Relaxed structures from a DFT study of Sn on S's site in free-standing monolayer 2H-WS2

They can include metastable forms and reference structures, such as a clean host or a free molecule. Learned potentials proposed many of the starting structures, and made any amorphous part.

A slab (S71SnW36), relaxed in HSE06:
108
Lattice="18.9535 0 0 -9.4768 16.4142 0 0 0 19" pbc="T T F"
S 0 1.826 7.538
S 3.166 1.825 7.55
S 6.32 1.826 7.581
S 9.477 1.826 7.588
S 12.635 1.826 7.583
S 15.788 1.825 7.552
S -1.586 4.564 7.554
S 1.586 4.566 7.552
S 4.742 4.562 7.582
S 7.899 4.561 7.59
S 11.056 4.561 7.59
S 14.212 4.562 7.583
S -3.162 7.296 7.585
S 0 7.296 7.581
S 3.162 7.297 7.584
S 6.32 7.297 7.591
S 9.477 7.296 7.594
S 12.635 7.296 7.592
S -4.741 10.031 7.591
S -1.581 10.031 7.586
S 1.581 10.031 7.586
S 4.741 10.031 7.591
S 7.898 10.031 7.593
S 11.056 10.031 7.594
S -6.321 12.765 7.587
S -3.159 12.765 7.586
S 0 12.766 7.586
S 3.159 12.765 7.585
S 6.321 12.765 7.586
S 9.477 12.764 7.587
S -7.9 15.496 7.56
S -4.737 15.5 7.577
S -1.578 15.502 7.584
S 1.579 15.502 7.584
S 4.737 15.5 7.577
S 7.899 15.497 7.559
W 0 0.029 9.093
W 3.146 0.005 9.12
W 6.316 0.002 9.138
W 9.477 0 9.143
W 12.638 0.001 9.138
W 15.806 0.004 9.121
W -1.565 2.726 9.085
W 1.568 2.728 9.082
W 4.732 2.735 9.132
W 7.896 2.736 9.145
W 11.058 2.735 9.146
W 14.222 2.735 9.134
W -3.156 5.466 9.135
W 0 5.454 9.122
W 3.156 5.467 9.134
W 6.317 5.471 9.146
W 12.637 5.471 9.147
W -4.737 8.206 9.149
W -1.58 8.204 9.141
W 1.58 8.204 9.141
W 4.738 8.206 9.148
W -6.319 10.945 9.15
W -3.159 10.943 9.146
W 0 10.942 9.144
W 3.159 10.943 9.146
W 6.319 10.945 9.149
W -7.901 13.685 9.139
W -4.74 13.68 9.14
W -1.58 13.679 9.143
W 1.58 13.679 9.143
W 4.74 13.68 9.14
W 7.902 13.685 9.138
W 9.477 5.471 9.15
W 7.897 8.208 9.152
W 11.057 8.208 9.152
W 9.477 10.944 9.15
S 3.121 1.821 10.676
S 6.308 1.823 10.696
S 9.477 1.822 10.702
S 12.646 1.823 10.697
S 15.833 1.819 10.677
S -1.559 4.526 10.679
S 1.56 4.526 10.678
S 4.731 4.555 10.695
S 7.895 4.557 10.705
S 11.058 4.557 10.706
S 14.222 4.554 10.697
S -3.153 7.286 10.7
S 0 7.279 10.689
S 3.154 7.286 10.699
S 6.315 7.293 10.707
S 9.477 7.294 10.709
S 12.638 7.293 10.708
S -4.737 10.032 10.706
S -1.578 10.027 10.702
S 1.579 10.027 10.701
S 4.737 10.032 10.705
S 7.897 10.034 10.709
S 11.057 10.034 10.709
S -6.321 12.777 10.701
S -3.161 12.77 10.701
S 0 12.767 10.701
S 3.161 12.769 10.701
S 6.321 12.777 10.701
S 9.477 12.776 10.701
S -7.912 15.54 10.682
S -4.75 15.51 10.688
S -1.583 15.504 10.699
S 1.583 15.504 10.699
S 4.75 15.51 10.688
S 7.912 15.54 10.682
Sn -0.003 1.799 11.462

A slab (S71SnW36, charge -1, net moment 1 μB), relaxed in r2SCAN+rVV10:
108
Lattice="19.0199 0 0 -9.5099 16.4717 0 0 0 19" pbc="T T F"
S 0.01 1.837 7.613
S 3.191 1.825 7.595
S 6.35 1.827 7.605
S 9.512 1.828 7.609
S 12.675 1.827 7.604
S 15.836 1.821 7.587
S -1.574 4.563 7.607
S 1.591 4.59 7.596
S 4.765 4.58 7.602
S 7.932 4.576 7.609
S 11.1 4.576 7.612
S 14.271 4.575 7.612
S -3.166 7.313 7.616
S 0 7.315 7.613
S 3.173 7.328 7.605
S 6.345 7.326 7.61
S 9.516 7.324 7.614
S 12.685 7.321 7.617
S -4.756 10.066 7.62
S -1.587 10.062 7.615
S 1.582 10.064 7.61
S 4.756 10.067 7.61
S 7.929 10.071 7.614
S 11.098 10.071 7.619
S -6.345 12.819 7.619
S -3.174 12.81 7.616
S -0.005 12.807 7.61
S 3.164 12.806 7.606
S 6.338 12.809 7.607
S 9.513 12.819 7.615
S 4.742 15.548 7.597
S -7.929 15.572 7.61
S -4.757 15.557 7.614
S -1.587 15.552 7.61
S 1.578 15.551 7.605
S 7.914 15.551 7.59
W 17.426 2.693 9.148
W 1.61 2.753 9.149
W 3.173 0.02 9.172
W 6.342 -0.001 9.172
W 18.976 0.024 9.15
W 4.766 2.747 9.16
W 7.929 2.744 9.171
W 11.096 2.742 9.171
W 14.263 2.736 9.164
W -3.16 5.478 9.172
W 0.017 5.479 9.17
W 3.177 5.496 9.16
W 6.347 5.493 9.168
W 9.515 5.491 9.174
W 12.685 5.487 9.175
W -4.75 8.233 9.18
W -1.582 8.231 9.177
W 1.586 8.236 9.171
W 4.757 8.238 9.171
W 7.929 8.239 9.175
W 11.099 8.238 9.179
W -6.339 10.987 9.182
W -3.17 10.98 9.179
W -0.001 10.979 9.174
W 3.167 10.979 9.171
W 6.339 10.983 9.173
W 9.511 10.988 9.178
W -7.93 13.742 9.176
W -4.756 13.73 9.178
W -1.586 13.724 9.175
W 1.581 13.722 9.17
W 4.748 13.722 9.166
W 7.918 13.732 9.167
W -0.002 16.468 9.171
W 3.163 16.466 9.165
W 6.329 16.467 9.157
S 3.169 1.843 10.732
S 6.341 1.831 10.732
S 9.512 1.827 10.734
S 12.682 1.823 10.73
S 15.857 1.808 10.73
S -1.562 4.525 10.722
S 1.596 4.562 10.73
S 4.759 4.577 10.724
S 7.928 4.575 10.733
S 11.099 4.572 10.735
S 14.273 4.564 10.731
S -3.161 7.307 10.739
S 0.005 7.311 10.733
S 3.171 7.318 10.731
S 6.342 7.322 10.733
S 9.513 7.321 10.737
S 12.684 7.317 10.74
S -4.753 10.066 10.742
S -1.583 10.062 10.739
S 1.585 10.063 10.735
S 4.754 10.067 10.734
S 7.925 10.071 10.737
S 11.095 10.071 10.741
S -6.346 12.825 10.741
S -3.171 12.812 10.74
S -0.001 12.809 10.736
S 3.167 12.809 10.732
S 6.336 12.817 10.732
S 9.505 12.825 10.735
S -7.953 15.605 10.724
S -4.758 15.564 10.735
S -1.585 15.556 10.736
S 1.583 15.553 10.731
S 4.749 15.553 10.724
S 7.911 15.58 10.73
Sn 0.04 1.861 11.413

A slab (S71SnW36, charge -1, net moment 1 μB), relaxed in HSE06:
108
Lattice="18.9535 0 0 -9.4768 16.4142 0 0 0 19" pbc="T T F"
S 0.009 1.832 7.614
S 3.18 1.819 7.595
S 6.329 1.821 7.603
S 9.479 1.822 7.608
S 12.63 1.822 7.606
S 15.778 1.816 7.589
S -1.57 4.548 7.613
S 1.584 4.577 7.598
S 4.749 4.567 7.601
S 7.907 4.562 7.608
S 11.063 4.562 7.614
S 14.221 4.56 7.617
S -3.156 7.288 7.624
S -0.002 7.288 7.62
S 3.161 7.304 7.607
S 6.324 7.303 7.61
S 9.484 7.301 7.617
S 12.642 7.297 7.623
S -4.739 10.03 7.627
S -1.584 10.026 7.622
S 1.574 10.029 7.613
S 4.738 10.034 7.611
S 7.902 10.037 7.616
S 11.06 10.037 7.624
S -6.323 12.773 7.623
S -3.164 12.763 7.621
S -0.007 12.761 7.614
S 3.151 12.761 7.607
S 6.315 12.764 7.607
S 9.48 12.773 7.618
S -7.903 15.517 7.612
S -4.743 15.502 7.615
S -1.582 15.497 7.61
S 1.571 15.496 7.606
S 4.724 15.493 7.597
S 7.885 15.496 7.591
W 18.909 0.022 9.145
W 1.608 2.745 9.146
W 17.361 2.684 9.146
W 3.161 0.021 9.167
W 6.32 0 9.166
W 4.752 2.739 9.153
W 7.902 2.735 9.164
W 11.057 2.733 9.167
W 14.212 2.727 9.163
W -3.15 5.459 9.174
W 0.016 5.459 9.171
W 3.168 5.478 9.155
W 6.326 5.476 9.162
W 9.482 5.473 9.17
W 12.64 5.469 9.175
W -4.734 8.204 9.183
W -1.577 8.202 9.18
W 1.581 8.207 9.17
W 4.741 8.211 9.167
W 7.901 8.212 9.171
W 11.06 8.21 9.179
W -6.318 10.949 9.183
W -3.159 10.942 9.181
W -0.002 10.94 9.175
W 3.155 10.941 9.168
W 6.316 10.945 9.169
W 9.477 10.95 9.176
W -7.903 13.694 9.174
W -4.741 13.682 9.177
W -1.582 13.677 9.173
W 1.574 13.675 9.167
W 4.73 13.674 9.162
W 7.889 13.683 9.164
W -0.003 16.411 9.166
W 3.151 16.409 9.16
W 6.304 16.409 9.153
S 3.165 1.839 10.722
S 6.32 1.826 10.72
S 9.477 1.821 10.724
S 12.635 1.816 10.722
S 15.797 1.799 10.723
S -1.558 4.509 10.719
S 1.595 4.548 10.723
S 14.222 4.547 10.727
S 4.745 4.562 10.713
S 7.9 4.56 10.723
S 11.059 4.555 10.728
S -3.151 7.281 10.737
S 0.006 7.284 10.729
S 3.162 7.293 10.723
S 6.32 7.297 10.724
S 9.478 7.296 10.731
S 12.638 7.292 10.736
S -4.738 10.031 10.74
S -1.578 10.027 10.736
S 1.58 10.028 10.729
S 4.737 10.032 10.726
S 7.896 10.036 10.73
S 11.055 10.036 10.737
S -6.325 12.782 10.736
S -3.16 12.77 10.735
S -0.001 12.766 10.73
S 3.155 12.765 10.724
S 6.312 12.772 10.723
S 9.47 12.781 10.728
S -4.742 15.513 10.726
S -1.581 15.504 10.727
S 1.576 15.499 10.722
S 4.73 15.498 10.715
S 7.88 15.524 10.721
S -7.925 15.551 10.717
Sn 0.044 1.857 11.411

A slab (S71SnW36, charge -2), relaxed in r2SCAN+rVV10:
108
Lattice="19.0199 0 0 -9.5099 16.4717 0 0 0 19" pbc="T T F"
S 3.178 1.817 7.635
S 6.343 1.825 7.633
S 9.51 1.827 7.634
S 12.678 1.825 7.63
S 15.845 1.817 7.632
S -1.576 4.588 7.632
S 1.578 4.586 7.635
S 4.753 4.573 7.634
S 7.924 4.573 7.635
S 11.095 4.573 7.633
S 14.267 4.574 7.63
S -3.166 7.326 7.63
S 0.001 7.324 7.633
S 3.168 7.325 7.632
S 6.338 7.321 7.635
S 9.51 7.32 7.634
S 12.682 7.321 7.633
S -4.752 10.068 7.633
S -1.583 10.07 7.632
S 1.584 10.069 7.633
S 4.753 10.067 7.633
S 7.924 10.067 7.634
S 11.097 10.068 7.633
S -6.333 12.812 7.632
S -3.166 12.811 7.633
S 0 12.811 7.633
S 3.167 12.81 7.632
S 6.335 12.811 7.631
S 9.511 12.814 7.632
S -7.91 15.558 7.635
S -4.752 15.555 7.635
S -1.583 15.553 7.634
S 1.583 15.553 7.632
S 4.753 15.554 7.632
S 7.911 15.556 7.632
S 0.002 1.83 7.682
W 4.759 2.739 9.191
W 7.926 2.741 9.196
W 11.095 2.741 9.194
W 14.262 2.739 9.187
W 1.599 2.752 9.199
W 17.424 2.753 9.196
W -3.166 5.497 9.187
W 0 5.499 9.2
W 3.167 5.496 9.19
W 6.338 5.489 9.194
W 9.51 5.489 9.195
W 12.682 5.489 9.192
W -4.751 8.238 9.194
W -1.582 8.242 9.194
W 1.584 8.242 9.195
W 4.752 8.238 9.196
W 7.924 8.236 9.195
W 11.097 8.236 9.194
W -6.336 10.982 9.195
W -3.167 10.982 9.195
W 0.001 10.984 9.196
W 3.168 10.982 9.196
W 6.337 10.982 9.195
W 9.51 10.983 9.193
W -7.917 13.727 9.189
W -4.748 13.725 9.196
W -1.582 13.725 9.197
W 1.583 13.724 9.196
W 4.749 13.724 9.194
W 7.919 13.726 9.188
W -6.332 16.468 9.203
W -3.165 16.466 9.197
W 0.001 16.468 9.196
W 3.166 16.466 9.194
W 6.334 16.467 9.199
W 9.508 16.457 9.198
S 14.271 4.572 10.747
S 9.511 12.818 10.749
S 3.161 1.829 10.765
S 6.339 1.826 10.758
S 9.511 1.827 10.758
S 12.683 1.826 10.755
S 15.86 1.829 10.76
S -1.58 4.569 10.761
S 1.579 4.568 10.763
S 4.749 4.572 10.751
S 7.924 4.574 10.756
S 11.098 4.574 10.755
S -3.165 7.321 10.755
S 0 7.327 10.758
S 3.166 7.321 10.757
S 6.338 7.32 10.756
S 9.511 7.32 10.756
S 12.683 7.319 10.754
S -4.752 10.067 10.757
S -1.583 10.068 10.758
S 1.585 10.069 10.759
S 4.754 10.067 10.758
S 7.925 10.068 10.755
S 11.096 10.068 10.755
S -6.337 12.814 10.757
S -3.166 12.81 10.759
S 0.001 12.811 10.76
S 3.168 12.811 10.759
S 6.338 12.814 10.756
S -7.929 15.564 10.762
S -4.749 15.553 10.76
S -1.582 15.554 10.76
S 1.584 15.554 10.758
S 4.75 15.553 10.757
S 7.928 15.564 10.762
Sn -0.001 1.83 11.37

A slab (S71SnW36, charge -2), relaxed in HSE06:
108
Lattice="18.9535 0 0 -9.4768 16.4142 0 0 0 19" pbc="T T F"
S 3.165 1.811 7.639
S 6.32 1.818 7.632
S 9.477 1.82 7.633
S 12.634 1.818 7.634
S 15.788 1.81 7.64
S -1.571 4.572 7.64
S 1.571 4.571 7.64
S 4.735 4.558 7.634
S 7.896 4.557 7.632
S 11.057 4.557 7.633
S 14.218 4.558 7.635
S -3.155 7.299 7.634
S 0 7.296 7.638
S 3.155 7.3 7.633
S 6.315 7.296 7.633
S 9.477 7.295 7.632
S 12.639 7.295 7.633
S -4.736 10.032 7.634
S -1.578 10.033 7.634
S 1.578 10.034 7.634
S 4.736 10.033 7.634
S 7.895 10.033 7.633
S 11.058 10.033 7.633
S -6.312 12.767 7.633
S -3.156 12.766 7.634
S 0 12.767 7.634
S 3.156 12.767 7.635
S 6.312 12.767 7.634
S 9.477 12.77 7.635
S -7.883 15.504 7.639
S -4.738 15.502 7.637
S -1.578 15.499 7.634
S 1.578 15.499 7.634
S 4.738 15.502 7.639
S 7.883 15.503 7.64
S -0.001 1.824 7.69
W 1.596 2.745 9.199
W 4.744 2.73 9.187
W 7.898 2.732 9.19
W 11.055 2.732 9.191
W 14.21 2.73 9.188
W 17.358 2.746 9.201
W -3.157 5.479 9.188
W 0 5.479 9.202
W 3.157 5.479 9.187
W 6.317 5.471 9.188
W 9.477 5.47 9.188
W 12.637 5.471 9.189
W -4.736 8.21 9.191
W -1.578 8.214 9.193
W 1.578 8.214 9.193
W 4.736 8.21 9.191
W 7.896 8.208 9.188
W 11.057 8.208 9.189
W -6.314 10.944 9.19
W -3.156 10.944 9.192
W 0 10.946 9.193
W 3.156 10.944 9.192
W 6.314 10.944 9.191
W 9.477 10.944 9.188
W -7.89 13.677 9.187
W -4.732 13.676 9.192
W -1.577 13.677 9.192
W 1.577 13.677 9.193
W 4.732 13.676 9.193
W 7.89 13.677 9.188
W -6.311 16.411 9.201
W -3.154 16.41 9.192
W 0 16.411 9.192
W 3.154 16.41 9.193
W 6.311 16.41 9.203
W 9.476 16.395 9.2
S 6.318 1.821 10.748
S 9.476 1.822 10.748
S 12.635 1.821 10.75
S 4.735 4.558 10.741
S 7.896 4.558 10.745
S 11.057 4.559 10.745
S 14.218 4.558 10.742
S -3.157 7.297 10.75
S 3.157 7.297 10.749
S 6.317 7.295 10.745
S 9.477 7.295 10.744
S 12.637 7.295 10.745
S -4.737 10.032 10.748
S 4.737 10.032 10.748
S 7.897 10.032 10.745
S 11.057 10.032 10.745
S -6.315 12.768 10.749
S 6.315 12.767 10.75
S 9.477 12.77 10.742
S 3.156 1.825 10.759
S 15.797 1.824 10.76
S -1.578 4.557 10.76
S 1.579 4.556 10.759
S 0 7.303 10.753
S -1.579 10.034 10.751
S 1.579 10.034 10.751
S -3.156 12.766 10.75
S 0 12.767 10.751
S 3.156 12.765 10.751
S -7.899 15.504 10.758
S -4.732 15.499 10.751
S -1.577 15.5 10.75
S 1.576 15.5 10.751
S 4.732 15.498 10.753
S 7.899 15.504 10.76
Sn 0 1.824 11.368

A slab (S71SnW36, charge +2), relaxed in HSE06:
108
Lattice="18.9535 0 0 -9.4768 16.4142 0 0 0 19" pbc="T T F"
S 0 1.812 7.353
S 3.161 1.838 7.443
S 15.792 1.838 7.443
S -1.604 4.554 7.445
S 1.604 4.554 7.445
S -7.919 15.482 7.441
S 7.919 15.482 7.441
S 6.315 1.83 7.506
S 9.477 1.826 7.515
S 12.638 1.83 7.506
S 4.746 4.56 7.507
S 7.899 4.558 7.519
S 11.054 4.558 7.519
S 14.208 4.56 7.507
S -3.17 7.283 7.507
S 0 7.298 7.49
S 3.17 7.283 7.507
S 6.322 7.29 7.518
S 9.477 7.29 7.522
S 12.631 7.29 7.518
S -4.744 10.023 7.512
S -1.584 10.026 7.502
S 1.584 10.026 7.503
S 4.744 10.023 7.512
S 7.899 10.022 7.515
S 11.054 10.022 7.515
S -6.326 12.758 7.502
S -3.162 12.761 7.502
S 0 12.763 7.504
S 3.162 12.761 7.502
S 6.326 12.758 7.502
S 9.477 12.752 7.5
S -4.739 15.498 7.489
S -1.58 15.503 7.504
S 1.58 15.503 7.504
S 4.739 15.498 7.489
W -1.519 2.704 8.94
W 1.519 2.704 8.941
W 0 0.045 8.954
W 3.121 0.013 9.012
W 15.832 0.013 9.012
W 0 5.435 9.009
W 6.308 0.001 9.057
W 12.645 0.001 9.057
W 4.716 2.734 9.056
W 7.892 2.733 9.075
W 11.062 2.733 9.075
W 14.237 2.734 9.056
W 3.157 5.451 9.06
W 6.318 5.467 9.078
W 9.477 5.467 9.082
W 12.635 5.467 9.077
W 15.796 5.452 9.06
W -1.582 8.195 9.057
W 1.582 8.195 9.057
W 4.739 8.199 9.074
W 7.897 8.203 9.08
W 11.056 8.203 9.08
W 14.214 8.199 9.074
W -3.162 10.938 9.064
W 0 10.935 9.06
W 3.162 10.938 9.065
W 6.322 10.942 9.071
W 9.477 10.939 9.072
W 12.631 10.942 9.07
W -4.748 13.678 9.055
W -1.583 13.677 9.06
W 1.583 13.677 9.061
W 4.748 13.678 9.055
W 7.909 13.687 9.052
W 11.045 13.687 9.052
W 0 16.412 9.067
S 3.067 1.813 10.568
S 6.296 1.817 10.621
S 9.477 1.817 10.631
S 12.658 1.818 10.621
S 15.887 1.813 10.568
S -1.524 4.495 10.577
S 1.524 4.496 10.578
S 4.731 4.547 10.625
S 14.222 4.547 10.625
S 7.895 4.552 10.639
S 11.059 4.552 10.639
S -3.151 7.28 10.621
S 0 7.261 10.595
S 3.151 7.279 10.621
S 6.315 7.291 10.638
S 9.477 7.292 10.641
S 12.638 7.291 10.638
S -4.738 10.03 10.628
S -1.578 10.021 10.618
S 1.578 10.021 10.619
S 4.738 10.03 10.629
S 7.897 10.032 10.635
S 11.056 10.032 10.635
S -6.327 12.78 10.617
S -3.166 12.769 10.618
S 0 12.763 10.617
S 3.166 12.769 10.618
S 6.327 12.78 10.617
S 9.477 12.775 10.619
S -4.774 15.515 10.594
S -1.589 15.501 10.619
S 1.589 15.501 10.619
S 4.774 15.515 10.594
S -7.939 15.569 10.565
S 7.939 15.568 10.565
Sn -0.002 2.32 11.647

A slab (S71SnW36, charge +2), relaxed in HSE06:
108
Lattice="18.9535 0 0 -9.4768 16.4142 0 0 0 19" pbc="T T F"
S -0.006 1.828 7.353
S 3.17 1.846 7.445
S 15.792 1.85 7.44
S -1.603 4.548 7.44
S 1.597 4.551 7.443
S -7.909 15.481 7.444
S 7.912 15.491 7.442
S 6.317 1.837 7.506
S 9.477 1.83 7.511
S 12.636 1.833 7.501
S 4.747 4.563 7.507
S 7.899 4.563 7.517
S 11.053 4.563 7.514
S 14.206 4.564 7.499
S -3.167 7.29 7.5
S 0 7.294 7.487
S 3.167 7.287 7.505
S 6.321 7.295 7.518
S 9.476 7.295 7.521
S 12.631 7.295 7.514
S -4.744 10.027 7.511
S -1.582 10.028 7.5
S 1.584 10.028 7.502
S 4.745 10.027 7.514
S 7.899 10.027 7.518
S 11.054 10.027 7.517
S -6.329 12.76 7.505
S -3.161 12.763 7.501
S 0.001 12.766 7.502
S 3.164 12.764 7.502
S 6.329 12.764 7.505
S 9.478 12.757 7.506
S -4.732 15.499 7.488
S -1.577 15.506 7.501
S 1.58 15.506 7.501
S 4.739 15.503 7.488
W 0.007 0.065 8.939
W 1.526 2.697 8.941
W 3.132 0.016 9.008
W 15.829 0.024 9.011
W -1.537 2.711 8.952
W -0.003 5.43 9.011
W 6.313 0.006 9.056
W 9.478 0.002 9.064
W 12.644 0.006 9.054
W 4.724 2.742 9.06
W 7.895 2.738 9.073
W 11.061 2.738 9.07
W 14.232 2.739 9.051
W 3.15 5.451 9.055
W 6.318 5.471 9.077
W 9.477 5.471 9.079
W 12.636 5.471 9.071
W 15.8 5.455 9.05
W -1.581 8.196 9.053
W 1.58 8.196 9.055
W 4.737 8.201 9.073
W 7.897 8.207 9.08
W 11.057 8.206 9.079
W 14.216 8.201 9.069
W -3.16 10.94 9.063
W 0.001 10.938 9.059
W 3.161 10.941 9.065
W 6.322 10.946 9.074
W 9.477 10.942 9.076
W 12.633 10.943 9.073
W -4.746 13.68 9.056
W -1.582 13.68 9.059
W 1.584 13.68 9.059
W 4.748 13.684 9.055
W 7.911 13.696 9.055
W 11.044 13.686 9.058
S 3.079 1.805 10.578
S 6.304 1.822 10.62
S 9.48 1.822 10.628
S 12.656 1.823 10.616
S 15.876 1.824 10.564
S -1.539 4.488 10.563
S 1.528 4.483 10.567
S 4.728 4.558 10.624
S 7.896 4.557 10.637
S 11.062 4.556 10.634
S 14.227 4.553 10.618
S -3.148 7.278 10.616
S -0.003 7.255 10.593
S 3.146 7.277 10.619
S 6.314 7.294 10.637
S 9.478 7.294 10.64
S 12.641 7.292 10.634
S -4.735 10.028 10.627
S -1.577 10.021 10.616
S 1.577 10.021 10.617
S 4.737 10.032 10.629
S 7.896 10.034 10.637
S 11.058 10.033 10.637
S -6.323 12.778 10.619
S -3.163 12.77 10.617
S 0.001 12.766 10.616
S 3.166 12.773 10.618
S 6.327 12.787 10.619
S 9.473 12.776 10.624
S -4.764 15.517 10.594
S -1.584 15.504 10.617
S 1.589 15.505 10.617
S 4.771 15.524 10.593
S -7.92 15.578 10.576
S 7.938 15.585 10.567
Sn 0.427 1.551 11.647

A slab (S71SnW36, charge +1, net moment 1 μB), relaxed in HSE06:
108
Lattice="18.9535 0 0 -9.4768 16.4142 0 0 0 19" pbc="T T F"
S -0.014 1.831 7.46
S 3.173 1.84 7.517
S 15.771 1.83 7.515
S 1.589 4.541 7.545
S -1.597 4.578 7.513
S -7.903 15.481 7.515
S -4.721 15.492 7.547
S 7.917 15.503 7.545
S 6.323 1.832 7.572
S 9.474 1.827 7.582
S 12.626 1.827 7.569
S 4.738 4.567 7.591
S 7.891 4.567 7.595
S 11.043 4.566 7.584
S 14.197 4.569 7.56
S -3.166 7.303 7.568
S 0.007 7.295 7.575
S 3.165 7.281 7.603
S 6.315 7.297 7.611
S 9.466 7.301 7.602
S 12.623 7.303 7.583
S -4.742 10.031 7.58
S -1.573 10.029 7.579
S 1.592 10.024 7.596
S 4.746 10.026 7.614
S 7.893 10.032 7.61
S 11.047 10.032 7.594
S -6.321 12.758 7.571
S -3.15 12.759 7.57
S 0.012 12.76 7.584
S 3.171 12.76 7.597
S 6.333 12.768 7.603
S 9.47 12.763 7.589
S -1.568 15.5 7.571
S 1.585 15.498 7.58
S 4.743 15.497 7.577
W 0.054 0.065 9.038
W -1.577 2.737 9.03
W 1.546 2.657 9.039
W 3.15 0.004 9.078
W 6.32 0 9.12
W 9.48 0 9.136
W 12.643 0.006 9.132
W 15.818 0.029 9.1
W 4.728 2.729 9.127
W 7.894 2.735 9.143
W 11.056 2.738 9.138
W 14.217 2.743 9.111
W -0.014 5.438 9.099
W 3.146 5.443 9.148
W 12.629 5.475 9.135
W 15.789 5.467 9.109
W -1.581 8.199 9.131
W 1.579 8.194 9.15
W 14.213 8.207 9.137
W -6.319 10.945 9.142
W -3.157 10.94 9.135
W 0.004 10.937 9.145
W -7.896 13.689 9.126
W -4.737 13.676 9.119
W -1.576 13.677 9.132
W 1.587 13.679 9.145
W 7.916 13.703 9.147
W 6.313 5.468 9.161
W 9.472 5.472 9.154
W 4.735 8.199 9.171
W 7.894 8.209 9.17
W 11.053 8.21 9.153
W 3.163 10.94 9.162
W 6.323 10.95 9.171
W 9.478 10.948 9.159
W 4.75 13.686 9.15
S 3.11 1.791 10.649
S 15.839 1.839 10.649
S -1.571 4.517 10.649
S -7.892 15.558 10.649
S 6.306 1.813 10.688
S 9.478 1.821 10.697
S 12.65 1.83 10.686
S 1.517 4.46 10.653
S 4.725 4.538 10.705
S 7.895 4.551 10.713
S 11.06 4.557 10.702
S 14.218 4.558 10.677
S -3.158 7.281 10.684
S -0.009 7.259 10.68
S 3.143 7.268 10.714
S 6.314 7.287 10.728
S 9.48 7.294 10.719
S 12.639 7.294 10.701
S -4.735 10.031 10.696
S -1.581 10.021 10.695
S 1.575 10.021 10.71
S 4.738 10.031 10.726
S 7.903 10.038 10.727
S 11.063 10.037 10.711
S -6.314 12.781 10.687
S -3.161 12.769 10.686
S 0 12.767 10.698
S 3.166 12.776 10.711
S 6.334 12.794 10.714
S 9.489 12.788 10.704
S -4.753 15.51 10.66
S -1.583 15.502 10.687
S 1.588 15.509 10.696
S 4.766 15.528 10.681
S 7.954 15.605 10.653
Sn -0.063 1.858 11.54

A slab (S71SnW36, charge +1, net moment 1 μB), relaxed in HSE06:
108
Lattice="18.9535 0 0 -9.4768 16.4142 0 0 0 19" pbc="T T F"
S -0.002 1.844 7.461
S 3.185 1.836 7.502
S 15.767 1.835 7.502
S -1.591 4.564 7.526
S 1.59 4.558 7.53
S -7.917 15.502 7.527
S -4.73 15.496 7.548
S 7.92 15.505 7.531
S 6.329 1.83 7.553
S 9.477 1.829 7.562
S 12.624 1.83 7.553
S 4.745 4.574 7.565
S 7.899 4.572 7.572
S 11.052 4.572 7.57
S 14.206 4.574 7.56
S -3.164 7.294 7.576
S 0.001 7.291 7.575
S 3.164 7.291 7.581
S 6.321 7.306 7.585
S 9.475 7.309 7.586
S 12.631 7.307 7.581
S -4.744 10.033 7.585
S -1.581 10.026 7.579
S 1.584 10.025 7.581
S 4.745 10.032 7.59
S 7.9 10.041 7.592
S 11.052 10.041 7.59
S -6.329 12.77 7.577
S -3.16 12.76 7.57
S 0.002 12.759 7.572
S 3.163 12.76 7.574
S 6.332 12.772 7.582
S 9.476 12.774 7.585
S -1.575 15.499 7.558
S 1.578 15.499 7.56
S 4.734 15.497 7.552
W 0.009 0.087 9.04
W 1.581 2.682 9.031
W 17.368 2.695 9.03
W 3.149 0.023 9.079
W 6.319 0.005 9.109
W 9.478 0.002 9.118
W 12.636 0.006 9.111
W 15.807 0.026 9.083
W 4.74 2.738 9.105
W 7.898 2.74 9.122
W 11.055 2.741 9.121
W 14.213 2.74 9.103
W -0.002 5.435 9.1
W 3.156 5.453 9.124
W 6.32 5.475 9.134
W 9.476 5.478 9.136
W 12.632 5.477 9.131
W 15.795 5.457 9.119
W -4.739 8.207 9.141
W -1.581 8.197 9.134
W 1.581 8.196 9.136
W 4.738 8.205 9.146
W 7.897 8.215 9.149
W 11.055 8.216 9.147
W -3.159 10.942 9.137
W 0.001 10.937 9.135
W 3.161 10.942 9.141
W -6.321 10.953 9.145
W 6.322 10.954 9.149
W -7.905 13.705 9.132
W -4.741 13.684 9.122
W -1.58 13.679 9.124
W 1.582 13.679 9.126
W 4.744 13.685 9.127
W 7.908 13.707 9.135
W 9.477 10.956 9.151
S 3.135 1.815 10.644
S 15.818 1.822 10.644
S -1.554 4.488 10.648
S 1.546 4.478 10.649
S -7.916 15.592 10.646
S 7.926 15.599 10.646
S 6.313 1.824 10.671
S 9.477 1.824 10.679
S 12.642 1.826 10.67
S 4.737 4.548 10.68
S 7.897 4.557 10.69
S 11.056 4.558 10.689
S 14.215 4.552 10.676
S -3.154 7.277 10.69
S -0.001 7.26 10.676
S 3.152 7.274 10.694
S 6.317 7.293 10.703
S 9.477 7.297 10.703
S 12.637 7.294 10.699
S -4.737 10.035 10.699
S -1.579 10.024 10.693
S 1.578 10.024 10.696
S 4.738 10.034 10.703
S 7.898 10.042 10.709
S 11.058 10.042 10.707
S -6.321 12.792 10.691
S -3.161 12.775 10.685
S 0 12.77 10.686
S 3.162 12.776 10.689
S 6.324 12.794 10.695
S 9.479 12.794 10.699
S -4.753 15.522 10.658
S -1.583 15.508 10.675
S 1.584 15.509 10.677
S 4.756 15.524 10.661
Sn -0.004 1.951 11.539
